Relaxed crystal structures

Zr2IrZn (P21/m), relaxed in r2SCAN:
{"group": "P2_1/m", "cell": {"a": 5.613, "b": 4.338, "c": 6.743, "beta": 114.13}, "sites": [["Zr", "2e", 0.1712, 0.25, 0.4078], ["Zr", "2e", 0.7227, 0.25, 0.9207], ["Ir", "2e", 0.1447, 0.25, 0.7959], ["Zn", "2e", 0.6153, 0.25, 0.2982]]}

Zr2IrZn (Fm-3m), relaxed in r2SCAN:
{"group": "Fm-3m", "cell": {"a": 6.622}, "sites": [["Zr", "8c", 0.25, 0.25, 0.25], ["Ir", "4a", 0, 0, 0], ["Zn", "4b", 0.5, 0.5, 0.5]]}

Zr2IrZn (Fm-3m), relaxed in PBEsol:
{"group": "Fm-3m", "cell": {"a": 6.567}, "sites": [["Zr", "8c", 0.25, 0.25, 0.25], ["Ir", "4a", 0, 0, 0], ["Zn", "4b", 0.5, 0.5, 0.5]]}

Zr5MoZn4 (P4/mmm), relaxed in r2SCAN:
{"group": "P4/mmm", "cell": {"a": 3.37, "c": 16.313}, "sites": [["Zr", "1a", 0, 0, 0], ["Zr", "2g", 0, 0, 0.2007], ["Zr", "2g", 0, 0, 0.4039], ["Mo", "1d", 0.5, 0.5, 0.5], ["Zn", "2h", 0.5, 0.5, 0.0999], ["Zn", "2h", 0.5, 0.5, 0.3007]]}
